Relaxed structures: P6/mmm LaZn5(10-10) on Fm-3m MgO(100)

3 cells of LaZn5(10-10) on 8 of MgO(100), with [0001] along [001]; the film is strained by +3.1% and +0.0% in the plane and −1.3% along its normal. The learned potential PET-MAD placed the film on the substrate, for up to three pairs of terminations. DFT then relaxed up to 6 Å on each side of the interface, with the rest of the substrate held and the rest of the film rigid, and the same atoms of each slab alone.

The interface (9 La, 72 Mg, 72 O and 45 Zn atoms), relaxed in r2SCAN+rVV10:
198
Lattice="2.9591 2.9591 0 -11.8363 11.8363 0 0 0 44.8" pbc="T T F"
O 1.477 1.479 6.939
O -1.482 4.438 6.939
O 1.477 4.438 6.939
O -4.441 7.397 6.939
O -1.482 7.397 6.939
O -7.4 10.357 6.939
O -4.441 10.356 6.939
O -7.4 13.316 6.939
Mg -0.003 2.959 6.955
Mg 2.956 2.959 6.955
Mg -2.962 5.918 6.955
Mg -0.003 5.918 6.955
Mg -5.921 8.877 6.955
Mg -2.962 8.877 6.955
Mg -8.88 11.836 6.955
Mg -5.921 11.836 6.955
Mg 1.477 1.479 9.043
Mg -1.482 4.439 9.043
Mg 1.477 4.439 9.043
Mg -4.441 7.397 9.043
Mg -1.482 7.397 9.043
Mg -7.4 10.357 9.043
Mg -4.441 10.357 9.043
Mg -7.4 13.316 9.043
O -0.003 2.958 9.062
O 2.956 2.958 9.062
O -2.962 5.918 9.062
O -0.003 5.918 9.062
O -5.921 8.877 9.062
O -2.962 8.877 9.062
O -8.88 11.836 9.062
O -5.921 11.836 9.062
Mg -0.002 2.959 11.138
Mg 2.957 2.959 11.138
Mg -2.961 5.918 11.138
Mg -0.002 5.918 11.138
Mg -5.92 8.877 11.138
Mg -2.961 8.877 11.138
Mg -8.879 11.836 11.138
Mg -5.92 11.836 11.138
O 1.478 1.479 11.155
O -1.481 4.438 11.155
O 1.478 4.438 11.155
O -4.44 7.397 11.155
O -1.481 7.397 11.155
O -7.4 10.356 11.155
O -4.44 10.356 11.155
O -7.4 13.315 11.155
O 0 0 13.238
Mg -1.479 1.479 13.238
Mg 1.48 1.48 13.238
O -2.959 2.959 13.238
O 0 2.959 13.238
Mg -4.439 4.439 13.238
Mg -1.48 4.439 13.238
O -5.918 5.918 13.238
O -2.959 5.918 13.238
Mg -7.398 7.398 13.238
Mg -4.439 7.398 13.238
O -8.877 8.877 13.238
O -5.918 8.877 13.238
Mg -10.357 10.357 13.238
Mg -7.398 10.357 13.238
O -8.877 11.836 13.238
Mg 0 0 15.33
O -1.479 1.479 15.33
O 1.48 1.48 15.33
Mg -2.959 2.959 15.33
Mg 0 2.959 15.33
O -4.439 4.439 15.33
O -1.48 4.439 15.33
Mg -5.918 5.918 15.33
Mg -2.959 5.918 15.33
O -7.398 7.398 15.33
O -4.439 7.398 15.33
Mg -8.877 8.877 15.33
Mg -5.918 8.877 15.33
O -10.357 10.357 15.33
O -7.398 10.357 15.33
Mg -8.877 11.836 15.33
O 0 0 17.423
Mg -1.479 1.479 17.423
Mg 1.48 1.48 17.423
O -2.959 2.959 17.423
O 0 2.959 17.423
Mg -4.439 4.439 17.423
Mg -1.48 4.439 17.423
O -5.918 5.918 17.423
O -2.959 5.918 17.423
Mg -7.398 7.398 17.423
Mg -4.439 7.398 17.423
O -8.877 8.877 17.423
O -5.918 8.877 17.423
Mg -10.357 10.357 17.423
Mg -7.398 10.357 17.423
O -8.877 11.836 17.423
Mg -0.002 0.002 19.525
O -1.481 1.481 19.534
O 1.475 1.485 19.526
Mg -2.959 2.959 19.533
Mg 0 2.959 19.533
O -4.437 4.437 19.534
O -1.479 4.439 19.538
Mg -5.916 5.916 19.525
Mg -2.959 5.918 19.533
O -7.392 7.393 19.511
O -4.433 7.392 19.526
Mg -8.877 8.877 19.508
Mg -5.916 8.875 19.512
O -10.362 10.362 19.511
O -7.397 10.357 19.503
Mg -8.879 11.839 19.512
Mg -1.473 1.474 21.649
O -2.959 2.959 21.647
Mg -4.444 4.444 21.649
Mg -1.479 4.439 21.636
O -5.923 5.924 21.641
Mg -7.401 7.402 21.608
Mg -4.446 7.405 21.621
O -8.877 8.877 21.578
O -5.913 8.872 21.596
Mg -10.352 10.353 21.608
Mg -7.397 10.357 21.58
O -11.83 11.831 21.641
O -8.882 11.841 21.596
Mg -10.349 13.309 21.621
O 0.004 2.955 21.655
O -2.963 5.922 21.655
O -7.397 10.357 23.643
O -1.475 1.475 23.698
Mg -2.958 2.959 23.743
O -4.443 4.443 23.698
O -7.422 7.423 23.693
Mg -8.877 8.877 23.698
Mg -5.988 8.947 23.675
O -10.331 10.332 23.692
Mg -8.806 11.766 23.675
Mg 0.026 2.934 23.793
O -1.479 4.439 23.844
Mg -5.936 5.936 23.77
Mg -2.984 5.944 23.793
O -4.486 7.446 23.796
Mg -11.818 11.818 23.77
O -10.308 13.268 23.796
Zn -4.811 7.772 25.86
Zn -9.981 12.942 25.86
Zn -1.477 4.439 25.971
Zn -2.033 2.036 26.72
Zn -3.879 3.882 26.721
Zn -7.586 7.59 26.651
Zn -10.161 10.165 26.651
Zn -0.128 0.13 26.877
Zn -5.785 5.788 26.877
Zn -7.394 10.358 27.056
Zn 0.353 2.61 27.216
Zn -3.306 6.268 27.215
Zn -8.873 8.878 28.674
La -5.403 8.366 28.842
La -9.385 12.348 28.842
Zn -1.04 1.044 28.979
La -1.476 4.439 29.007
Zn -4.872 4.876 28.979
Zn -7.394 10.357 30.305
Zn 0.508 2.455 30.425
Zn -3.459 6.422 30.425
Zn 0.003 0.003 31.209
Zn -1.97 1.971 31.21
Zn -3.942 3.949 31.209
Zn -5.915 5.917 31.21
Zn -7.888 7.894 31.209
Zn -9.861 9.862 31.21
Zn -1.477 4.444 32.008
Zn -5.423 8.389 32.008
Zn -9.368 12.335 32.008
La 0.496 2.471 33.488
Zn -2.955 2.957 33.467
La -3.45 6.416 33.488
Zn -6.9 6.902 33.467
La -7.395 10.362 33.488
Zn -10.845 10.848 33.467
Zn -1.478 4.442 34.936
Zn -5.424 8.387 34.936
Zn -9.369 12.332 34.936
Zn -2.008 2.01 35.773
Zn -3.909 3.911 35.771
Zn -5.953 5.956 35.773
Zn -7.854 7.856 35.771
Zn -9.899 9.901 35.773
Zn -11.799 11.802 35.771
Zn 0.498 2.466 36.561
Zn -3.448 6.411 36.561
Zn -7.393 10.357 36.561
Zn -0.986 0.986 37.951
La -1.48 4.435 37.997
Zn -4.931 4.932 37.951
La -5.426 8.381 37.997
Zn -8.876 8.877 37.951
La -9.371 12.326 37.997

The strained slab of P6/mmm LaZn5(10-10) alone (9 La and 45 Zn atoms), relaxed in r2SCAN+rVV10:
54
Lattice="2.9591 2.9591 0 -11.8363 11.8363 0 0 0 25.6" pbc="T T F"
Zn -1.462 4.436 6.777
Zn -5.416 8.391 6.777
Zn -9.359 12.334 6.776
Zn -1.989 2.005 7.492
Zn -3.894 3.909 7.497
Zn -5.942 5.958 7.498
Zn -7.846 7.861 7.494
Zn -9.885 9.901 7.492
Zn -11.791 11.806 7.49
Zn 0.508 2.467 7.753
Zn -3.438 6.413 7.774
Zn -7.386 10.361 7.761
Zn -0.972 0.988 9.671
Zn -4.917 4.934 9.669
Zn -8.864 8.881 9.671
La -1.462 4.438 9.759
La -5.412 8.388 9.759
La -9.357 12.332 9.758
Zn 0.509 2.467 11.198
Zn -3.437 6.413 11.195
Zn -7.384 10.36 11.197
Zn -1.958 1.973 12.014
Zn -3.931 3.95 12.013
Zn -5.904 5.918 12.014
Zn -7.876 7.896 12.013
Zn -9.849 9.864 12.014
Zn -11.822 11.841 12.013
Zn -1.466 4.445 12.813
Zn -5.411 8.391 12.813
Zn -9.357 12.336 12.813
La 0.507 2.472 14.292
Zn -2.943 2.958 14.271
La -3.438 6.418 14.292
Zn -6.889 6.904 14.271
La -7.384 10.363 14.292
Zn -10.834 10.849 14.271
Zn -1.467 4.443 15.74
Zn -5.412 8.389 15.74
Zn -9.358 12.334 15.74
Zn -1.996 2.012 16.577
Zn -3.897 3.913 16.575
Zn -5.942 5.958 16.577
Zn -7.843 7.858 16.575
Zn -9.887 9.903 16.577
Zn -11.788 11.803 16.575
Zn 0.509 2.467 17.365
Zn -3.437 6.413 17.365
Zn -7.382 10.358 17.365
Zn -0.974 0.988 18.755
La -1.469 4.437 18.802
Zn -4.92 4.933 18.755
La -5.414 8.382 18.802
Zn -8.865 8.879 18.755
La -9.36 12.328 18.802

The interface (9 La, 72 Mg, 72 O and 45 Zn atoms), relaxed in r2SCAN+rVV10:
198
Lattice="2.9591 2.9591 0 -11.8363 11.8363 0 0 0 44.8" pbc="T T F"
O 1.477 1.479 6.571
Mg -0.003 2.959 6.586
Mg 2.956 2.959 6.586
O -1.482 4.438 6.571
O 1.477 4.438 6.571
Mg -2.962 5.918 6.586
Mg -0.003 5.918 6.586
O -4.441 7.397 6.571
O -1.482 7.397 6.571
Mg -5.921 8.877 6.586
Mg -2.962 8.877 6.586
O -7.4 10.357 6.571
O -4.441 10.356 6.571
Mg -8.88 11.836 6.586
Mg -5.921 11.836 6.586
O -7.4 13.316 6.571
Mg 1.477 1.479 8.675
O -0.003 2.958 8.694
O 2.956 2.958 8.694
Mg -1.482 4.439 8.675
Mg 1.477 4.439 8.675
O -2.962 5.918 8.694
O -0.003 5.918 8.694
Mg -4.441 7.397 8.675
Mg -1.482 7.397 8.675
O -5.921 8.877 8.694
O -2.962 8.877 8.694
Mg -7.4 10.357 8.675
Mg -4.441 10.357 8.675
O -8.88 11.836 8.694
O -5.921 11.836 8.694
Mg -7.4 13.316 8.675
O 1.478 1.479 10.787
Mg -0.002 2.959 10.769
Mg 2.957 2.959 10.769
O -1.481 4.438 10.787
O 1.478 4.438 10.787
Mg -2.961 5.918 10.769
Mg -0.002 5.918 10.769
O -4.44 7.397 10.787
O -1.481 7.397 10.787
Mg -5.92 8.877 10.769
Mg -2.961 8.877 10.769
O -7.4 10.356 10.787
O -4.44 10.356 10.787
Mg -8.879 11.836 10.769
Mg -5.92 11.836 10.769
O -7.4 13.315 10.787
O 0 0 12.869
Mg -1.479 1.479 12.869
Mg 1.48 1.48 12.869
O -2.959 2.959 12.869
O 0 2.959 12.869
Mg -4.439 4.439 12.869
Mg -1.48 4.439 12.869
O -5.918 5.918 12.869
O -2.959 5.918 12.869
Mg -7.398 7.398 12.869
Mg -4.439 7.398 12.869
O -8.877 8.877 12.869
O -5.918 8.877 12.869
Mg -10.357 10.357 12.869
Mg -7.398 10.357 12.869
O -8.877 11.836 12.869
Mg 0 0 14.962
O -1.479 1.479 14.962
O 1.48 1.48 14.962
Mg -2.959 2.959 14.962
Mg 0 2.959 14.962
O -4.439 4.439 14.962
O -1.48 4.439 14.962
Mg -5.918 5.918 14.962
Mg -2.959 5.918 14.962
O -7.398 7.398 14.962
O -4.439 7.398 14.962
Mg -8.877 8.877 14.962
Mg -5.918 8.877 14.962
O -10.357 10.357 14.962
O -7.398 10.357 14.962
Mg -8.877 11.836 14.962
O 0 0 17.054
Mg -1.479 1.479 17.054
Mg 1.48 1.48 17.054
O -2.959 2.959 17.054
O 0 2.959 17.054
Mg -4.439 4.439 17.054
Mg -1.48 4.439 17.054
O -5.918 5.918 17.054
O -2.959 5.918 17.054
Mg -7.398 7.398 17.054
Mg -4.439 7.398 17.054
O -8.877 8.877 17.054
O -5.918 8.877 17.054
Mg -10.357 10.357 17.054
Mg -7.398 10.357 17.054
O -8.877 11.836 17.054
O -1.469 1.469 19.141
Mg -2.957 2.958 19.128
O -4.446 4.446 19.133
O -1.477 4.437 19.128
Mg -2.962 5.921 19.147
Mg 0.003 2.956 19.152
Mg -5.923 5.923 19.152
O -4.449 7.408 19.152
Mg -5.92 8.878 19.169
O -7.4 10.357 19.174
O -4.448 10.364 19.171
Mg -8.877 11.834 19.166
Mg -5.918 11.834 19.173
O -10.347 13.305 19.159
O -7.392 13.309 19.173
Mg -8.875 14.792 19.159
O -2.956 2.958 21.172
O 0.002 2.957 21.232
Mg -4.436 4.437 21.219
Mg -1.479 4.441 21.219
Mg 1.478 4.439 21.238
O -2.961 5.92 21.218
O -2.972 8.889 21.244
Mg 1.467 1.491 21.277
Mg -4.429 7.387 21.263
O -5.918 8.873 21.296
Mg -7.396 10.352 21.298
Mg -4.444 10.358 21.283
O -8.881 11.836 21.297
O -5.922 11.837 21.314
Mg -7.396 13.31 21.268
O -8.863 14.78 21.272
Mg -2.968 2.975 23.165
O -4.407 4.407 23.277
O -1.476 4.442 23.323
O 1.432 4.485 23.318
Mg -5.838 5.838 23.284
O -7.405 10.359 23.323
Mg 2.875 3.042 23.353
O -4.436 7.394 23.36
Mg -5.921 8.871 23.411
Mg -8.881 11.831 23.375
O -10.354 13.311 23.355
Mg -0.024 2.981 23.458
Mg -2.938 5.898 23.457
Mg -5.901 11.814 23.539
O -4.385 10.294 23.573
O -7.441 13.35 23.65
La -3.993 9.854 26.231
Zn -7.273 10.169 26.248
La -7.708 13.571 26.233
Zn 0.485 2.394 26.367
La 0.107 5.718 26.426
Zn -3.268 6.145 26.394
Zn 2.159 3.68 27.692
Zn -1.99 7.827 27.679
Zn -5.853 11.704 27.716
Zn -4.419 7.302 28.451
Zn -6.318 9.208 28.538
Zn -8.3 11.192 28.499
Zn -10.205 13.09 28.454
Zn -0.421 3.299 28.6
Zn -2.346 5.223 28.589
Zn -3.844 9.689 29.347
Zn -7.796 13.642 29.35
Zn 0.091 5.748 29.446
La 2.08 3.76 30.8
La -1.892 7.731 30.797
Zn -5.343 8.229 30.823
La -5.823 11.668 30.801
Zn -9.27 12.157 30.821
Zn -1.384 4.266 30.865
Zn 0.095 5.749 32.342
Zn -3.85 9.695 32.342
Zn -7.796 13.64 32.342
Zn -0.398 3.282 33.141
Zn -2.371 5.25 33.142
Zn -4.343 7.227 33.141
Zn -6.316 9.195 33.142
Zn -8.289 11.173 33.141
Zn -10.262 13.141 33.142
Zn 2.067 3.775 33.907
Zn -1.879 7.72 33.907
Zn -5.824 11.666 33.907
Zn 0.587 2.29 35.43
La 0.096 5.748 35.385
Zn -3.358 6.236 35.43
La -3.85 9.694 35.385
Zn -7.304 10.181 35.43
La -7.795 13.639 35.385
Zn 2.063 3.77 37.181
Zn -1.882 7.715 37.181
Zn -5.828 11.661 37.181
Zn -0.465 3.339 37.552
Zn -2.312 5.186 37.553
Zn -4.411 7.285 37.552
Zn -6.258 9.132 37.553
Zn -8.356 11.23 37.552
Zn -10.203 13.077 37.553
Zn 0.09 5.742 38.352
Zn -3.855 9.687 38.352
Zn -7.801 13.632 38.352

The strained slab of P6/mmm LaZn5(10-10) alone (9 La and 45 Zn atoms), relaxed in r2SCAN+rVV10:
54
Lattice="2.9591 2.9591 0 -11.8363 11.8363 0 0 0 25.6" pbc="T T F"
Zn 0.569 2.294 6.759
La 0.134 5.688 6.795
Zn -3.367 6.228 6.761
La -3.816 9.638 6.797
Zn -7.315 10.176 6.76
La -7.761 13.583 6.795
Zn 2.104 3.718 8.16
Zn -1.843 7.664 8.157
Zn -5.791 11.612 8.156
Zn -0.424 3.287 8.973
Zn -2.332 5.195 8.96
Zn -4.371 7.233 8.965
Zn -6.278 9.14 8.957
Zn -8.317 11.18 8.967
Zn -10.223 13.087 8.954
Zn 0.086 5.737 9.843
Zn -3.859 9.682 9.844
Zn -7.806 13.629 9.843
La 2.056 3.765 11.253
Zn -1.383 4.248 11.296
La -1.888 7.71 11.252
Zn -5.329 8.193 11.295
La -5.835 11.656 11.251
Zn -9.275 12.139 11.295
Zn 0.087 5.738 12.796
Zn -3.858 9.683 12.796
Zn -7.804 13.628 12.796
Zn -0.405 3.27 13.595
Zn -2.378 5.238 13.595
Zn -4.351 7.216 13.595
Zn -6.324 9.184 13.595
Zn -8.296 11.161 13.595
Zn -10.269 13.129 13.595
Zn 2.059 3.763 14.361
Zn -1.886 7.709 14.361
Zn -5.832 11.654 14.361
La 0.088 5.737 15.839
La -3.857 9.682 15.839
La -7.803 13.627 15.839
Zn 0.58 2.279 15.884
Zn -3.366 6.224 15.884
Zn -7.311 10.17 15.884
Zn 2.055 3.758 17.635
Zn -1.89 7.704 17.635
Zn -5.835 11.649 17.635
Zn -0.473 3.327 18.006
Zn -2.32 5.175 18.007
Zn -4.418 7.273 18.006
Zn -6.266 9.12 18.007
Zn -8.364 11.218 18.006
Zn -10.211 13.066 18.007
Zn 0.083 5.73 18.806
Zn -3.863 9.675 18.806
Zn -7.808 13.621 18.806

The interface (9 La, 72 Mg, 72 O and 45 Zn atoms), relaxed in r2SCAN+rVV10:
198
Lattice="2.9591 2.9591 0 -11.8363 11.8363 0 0 0 44.8" pbc="T T F"
O 1.477 1.479 6.537
O -1.482 4.438 6.537
O 1.477 4.438 6.537
O -4.441 7.397 6.537
O -1.482 7.397 6.537
O -7.4 10.357 6.537
O -4.441 10.356 6.537
O -7.4 13.316 6.537
Mg -0.003 2.959 6.553
Mg 2.956 2.959 6.553
Mg -2.962 5.918 6.553
Mg -0.003 5.918 6.553
Mg -5.921 8.877 6.553
Mg -2.962 8.877 6.553
Mg -8.88 11.836 6.553
Mg -5.921 11.836 6.553
Mg 1.477 1.479 8.641
Mg -1.482 4.439 8.641
Mg 1.477 4.439 8.641
Mg -4.441 7.397 8.641
Mg -1.482 7.397 8.641
Mg -7.4 10.357 8.641
Mg -4.441 10.357 8.641
Mg -7.4 13.316 8.641
O -0.003 2.958 8.66
O 2.956 2.958 8.66
O -2.962 5.918 8.66
O -0.003 5.918 8.66
O -5.921 8.877 8.66
O -2.962 8.877 8.66
O -8.88 11.836 8.66
O -5.921 11.836 8.66
Mg -0.002 2.959 10.736
Mg 2.957 2.959 10.736
Mg -2.961 5.918 10.736
Mg -0.002 5.918 10.736
Mg -5.92 8.877 10.736
Mg -2.961 8.877 10.736
Mg -8.879 11.836 10.736
Mg -5.92 11.836 10.736
O 1.478 1.479 10.753
O -1.481 4.438 10.753
O 1.478 4.438 10.753
O -4.44 7.397 10.753
O -1.481 7.397 10.753
O -7.4 10.356 10.753
O -4.44 10.356 10.753
O -7.4 13.315 10.753
O 0 0 12.836
Mg -1.479 1.479 12.836
Mg 1.48 1.48 12.836
O -2.959 2.959 12.836
O 0 2.959 12.836
Mg -4.439 4.439 12.836
Mg -1.48 4.439 12.836
O -5.918 5.918 12.836
O -2.959 5.918 12.836
Mg -7.398 7.398 12.836
Mg -4.439 7.398 12.836
O -8.877 8.877 12.836
O -5.918 8.877 12.836
Mg -10.357 10.357 12.836
Mg -7.398 10.357 12.836
O -8.877 11.836 12.836
Mg 0 0 14.928
O -1.479 1.479 14.928
O 1.48 1.48 14.928
Mg -2.959 2.959 14.928
Mg 0 2.959 14.928
O -4.439 4.439 14.928
O -1.48 4.439 14.928
Mg -5.918 5.918 14.928
Mg -2.959 5.918 14.928
O -7.398 7.398 14.928
O -4.439 7.398 14.928
Mg -8.877 8.877 14.928
Mg -5.918 8.877 14.928
O -10.357 10.357 14.928
O -7.398 10.357 14.928
Mg -8.877 11.836 14.928
O 0 0 17.021
Mg -1.479 1.479 17.021
Mg 1.48 1.48 17.021
O -2.959 2.959 17.021
O 0 2.959 17.021
Mg -4.439 4.439 17.021
Mg -1.48 4.439 17.021
O -5.918 5.918 17.021
O -2.959 5.918 17.021
Mg -7.398 7.398 17.021
Mg -4.439 7.398 17.021
O -8.877 8.877 17.021
O -5.918 8.877 17.021
Mg -10.357 10.357 17.021
Mg -7.398 10.357 17.021
O -8.877 11.836 17.021
Mg 0 0 19.11
O -1.485 1.485 19.108
O 1.479 1.48 19.106
Mg -2.961 2.961 19.123
Mg 0 2.96 19.113
O -4.445 4.445 19.131
O -1.487 4.446 19.122
Mg -5.918 5.917 19.126
Mg -2.958 5.917 19.123
O -7.39 7.39 19.128
O -4.438 7.396 19.133
Mg -8.876 8.876 19.12
Mg -5.919 8.878 19.122
O -7.39 10.349 19.119
O -10.352 10.353 19.106
Mg -8.876 11.836 19.111
O 0 0.001 21.186
Mg -1.478 1.479 21.206
Mg 1.481 1.479 21.199
O -0.001 2.961 21.194
Mg -4.433 4.433 21.245
Mg -1.472 4.43 21.223
O -2.97 5.929 21.243
O -0.007 5.924 21.223
Mg -7.403 7.403 21.24
Mg -4.44 7.397 21.217
O -8.871 8.871 21.214
O -5.905 8.865 21.236
Mg -10.356 10.358 21.203
Mg -7.406 10.365 21.219
O -8.876 11.837 21.191
O -2.959 8.876 21.269
O -10.367 10.37 23.248
O -1.464 1.466 23.255
O 1.481 1.48 23.341
Mg 0.03 2.934 23.289
O -4.432 4.433 23.349
Mg -2.924 5.884 23.308
O -7.405 7.407 23.338
Mg -5.957 8.918 23.3
O -7.399 10.358 23.348
Mg -11.831 11.834 23.283
Mg -8.894 11.861 23.29
O -1.477 4.435 23.363
Mg 0.032 5.883 23.366
Mg -8.911 8.911 23.352
Mg -2.964 8.877 23.392
O -4.443 7.397 23.485
Zn -4.519 7.424 25.625
Zn -0.69 3.45 25.923
Zn -8.562 11.273 25.976
La 1.331 1.486 27.138
Zn -3.07 8.882 27.059
Zn 0.784 4.941 27.194
Zn -7.033 12.722 27.215
La -2.646 5.411 27.288
La -6.559 9.322 27.263
Zn -0.644 3.42 28.729
Zn -4.582 7.392 28.699
Zn -8.563 11.318 28.736
Zn 1.855 3.89 29.381
Zn -2.111 7.857 29.397
Zn -4.106 9.853 29.385
Zn -8.08 13.817 29.386
Zn -0.185 5.923 29.453
Zn -6.042 11.772 29.458
Zn 1.331 1.453 30.271
Zn -2.62 5.401 30.329
Zn -6.556 9.336 30.319
Zn 2.813 2.929 31.792
La -0.643 3.424 31.793
Zn -1.132 6.874 31.792
La -4.588 7.369 31.793
Zn -5.077 10.82 31.792
La -8.534 11.315 31.793
Zn 1.332 1.454 33.306
Zn -2.613 5.399 33.306
Zn -6.559 9.344 33.306
Zn 1.835 3.905 34.07
Zn -0.159 5.899 34.066
Zn -2.11 7.851 34.07
Zn -4.104 9.845 34.066
Zn -6.056 11.796 34.07
Zn -8.05 13.79 34.066
Zn -0.643 3.424 34.855
Zn -4.588 7.37 34.855
Zn -8.534 11.315 34.855
Zn 0.834 4.903 36.282
Zn -3.111 8.849 36.282
Zn -7.057 12.794 36.282
La 1.332 1.454 36.428
La -2.613 5.399 36.428
La -6.559 9.345 36.428
Zn -0.642 3.423 38.002
Zn -4.588 7.368 38.002
Zn -8.533 11.314 38.002
Zn 1.888 3.851 38.391
Zn -0.216 5.962 38.392
Zn -2.058 7.797 38.391
Zn -4.162 9.908 38.392
Zn -6.003 11.742 38.391
Zn -8.107 13.853 38.392

The strained slab of P6/mmm LaZn5(10-10) alone (9 La and 45 Zn atoms), relaxed in r2SCAN+rVV10:
54
Lattice="2.9591 2.9591 0 -11.8363 11.8363 0 0 0 25.6" pbc="T T F"
Zn -0.644 3.422 6.442
Zn -4.588 7.369 6.447
Zn -8.538 11.313 6.445
Zn 0.84 4.9 7.849
Zn -3.105 8.847 7.849
Zn -7.052 12.791 7.849
La 1.334 1.458 7.918
La -2.609 5.401 7.918
La -6.557 9.349 7.919
Zn -0.641 3.426 9.394
Zn -4.586 7.371 9.393
Zn -8.533 11.316 9.394
Zn 1.853 3.894 10.099
Zn -0.17 5.917 10.098
Zn -2.092 7.839 10.099
Zn -4.116 9.863 10.098
Zn -6.038 11.784 10.099
Zn -8.062 13.808 10.097
Zn 1.336 1.453 10.985
Zn -2.61 5.399 10.985
Zn -6.555 9.344 10.986
Zn 2.818 2.931 12.471
La -0.638 3.425 12.472
Zn -1.127 6.876 12.471
La -4.584 7.371 12.472
Zn -5.073 10.821 12.471
La -8.529 11.316 12.472
Zn 1.337 1.455 13.985
Zn -2.609 5.401 13.985
Zn -6.554 9.346 13.985
Zn 1.84 3.907 14.749
Zn -0.154 5.901 14.745
Zn -2.106 7.852 14.749
Zn -4.099 9.847 14.745
Zn -6.051 11.798 14.749
Zn -8.045 13.792 14.745
Zn -0.638 3.426 15.534
Zn -4.583 7.371 15.534
Zn -8.529 11.317 15.534
Zn 0.839 4.905 16.961
Zn -3.106 8.85 16.961
Zn -7.052 12.796 16.961
La 1.337 1.455 17.107
La -2.608 5.401 17.107
La -6.554 9.346 17.107
Zn -0.637 3.425 18.681
Zn -4.583 7.37 18.681
Zn -8.528 11.315 18.681
Zn 1.892 3.853 19.07
Zn -0.211 5.964 19.071
Zn -2.053 7.799 19.07
Zn -4.157 9.909 19.071
Zn -5.998 11.744 19.07
Zn -8.102 13.855 19.071
